Relaxed structures from a DFT study of anatase TiO2 with 1 Y for Ti and 1 Sb for Ti in 8 formula units; lowest arrangement found, stress-free

They can include metastable forms, forms that only their symmetry keeps from distorting, and reference structures, such as a clean host or a free molecule. Many lattices were held, and may come from another functional. Learned potentials proposed many of the starting structures, and made any amorphous part.

A crystal, started in the anatase structure (16 O, 1 Sb, 6 Ti and 1 Y atoms), loosely relaxed in PBEsol with the lattice free:
24
Lattice="3.8505 3.7791 -0.0108 3.8548 -3.7835 0.0286 -0.0216 0.0497 -10.1566" pbc="T T T"
O 3.828 -1.774 -9.85
O 3.844 0.35 -8.305
O 3.818 3.618 -8.3
Y 3.831 -1.798 -7.653
Ti 3.83 1.976 -7.406
O 1.813 -1.755 -6.937
O 5.848 -1.775 -6.916
O 3.832 1.909 -5.426
O 3.83 -1.837 -5.309
Ti 5.644 -1.785 -5.024
Ti 5.684 1.909 -5.042
O 1.882 0.06 -4.546
O 5.754 0.067 -4.542
O 5.648 1.936 -2.991
O 2.032 1.995 -3.008
Sb 1.927 0.084 -2.544
Ti 5.796 0.083 -2.51
O 3.828 -3.586 -2.132
O 3.87 -0.067 -2.149
O 1.919 0.029 -0.566
O 5.768 0.04 -0.584
Ti 3.884 -0.037 -0.105
O 3.821 1.92 -0.144
Ti 3.81 3.651 -0.113

A crystal, started in the anatase structure (16 O, 1 Sb, 6 Ti and 1 Y atoms), relaxed in PBEsol with the lattice free:
24
Lattice="3.8401 3.788 -0.0112 3.8426 -3.7907 0.0169 -0.0062 0.0354 -10.1146" pbc="T T T"
Ti 3.777 0.081 -10.053
Ti 3.871 -3.705 -10.037
O 3.753 -1.828 -9.682
O 3.944 1.959 -9.696
O 3.826 -3.714 -8.099
O 3.858 0.078 -8.112
Ti 3.935 -1.815 -7.689
Ti 3.893 1.973 -7.707
O 5.766 -1.794 -7.376
O 1.919 -1.731 -7.279
O 3.746 -1.971 -5.768
O 3.946 1.81 -5.768
Ti 1.924 -1.878 -5.311
Y 1.925 1.842 -5.087
O 1.924 -0.274 -4.395
O 5.77 0.225 -4.381
O 1.925 1.865 -2.857
O 1.921 -1.877 -2.355
Ti 1.922 -0.113 -2.39
Sb 5.765 -0.031 -2.376
O 0.025 0.02 -1.962
O 3.823 0.013 -1.956
O 5.768 -0.102 -0.374
O 1.922 0.132 -0.377

A crystal, started in the anatase structure (16 O, 1 Sb, 6 Ti and 1 Y atoms), relaxed in r2SCAN+rVV10 with the lattice free:
24
Lattice="3.8395 3.7844 -0.0123 3.8414 -3.7865 0.0188 -0.0074 0.0393 -10.1133" pbc="T T T"
Ti 3.782 0.087 -10.059
Ti 3.867 -3.697 -10.041
O 3.739 -1.82 -9.686
O 3.953 1.964 -9.702
O 3.822 -3.703 -8.101
O 3.861 0.085 -8.116
Ti 3.921 -1.808 -7.69
Ti 3.878 1.976 -7.708
O 5.764 -1.784 -7.38
O 1.92 -1.713 -7.283
O 3.745 -1.978 -5.766
O 3.945 1.798 -5.772
Ti 1.924 -1.878 -5.315
Y 1.924 1.84 -5.078
O 1.923 -0.286 -4.386
O 5.769 0.234 -4.365
O 1.925 1.871 -2.841
Ti 1.923 -0.114 -2.38
Sb 5.765 -0.025 -2.372
O 1.925 -1.878 -2.324
O 0.019 0.018 -1.973
O 3.83 0.015 -1.967
O 5.767 -0.113 -0.377
O 1.923 0.145 -0.375

A crystal, started in the anatase structure (Ti6YSbO16), relaxed in LDA with the lattice free:
{"group": "Cm", "cell": {"a": 7.519, "b": 7.602, "c": 10.045, "beta": 90.66}, "sites": [["O", "2a", 0.014, 0, 0.2703], ["O", "2a", 0.0253, 0.5, 0.2806], ["O", "2a", 0.2091, 0.5, 0.5655], ["O", "2a", 0.2351, 0, 0.9625], ["O", "2a", 0.2675, 0.5, 0.9626], ["O", "2a", 0.2741, 0, 0.5664], ["O", "2a", 0.4921, 0.5, 0.7183], ["O", "2a", 0.4995, 0, 0.7661], ["O", "4b", 0.0042, 0.2637, 0.0421], ["O", "4b", 0.2496, 0.2529, 0.8062], ["O", "4b", 0.2574, 0.2468, 0.1977], ["O", "4b", 0.4767, 0.2366, 0.4288], ["Sb", "2a", 0.2434, 0, 0.7641], ["Ti", "2a", 0.2333, 0.5, 0.7632], ["Ti", "2a", 0.4969, 0, 0.474], ["Ti", "4b", 0.0079, 0.2475, 0.2387], ["Ti", "4b", 0.2554, 0.2557, 0.0059], ["Y", "2a", 0.4876, 0.5, 0.4972]]}
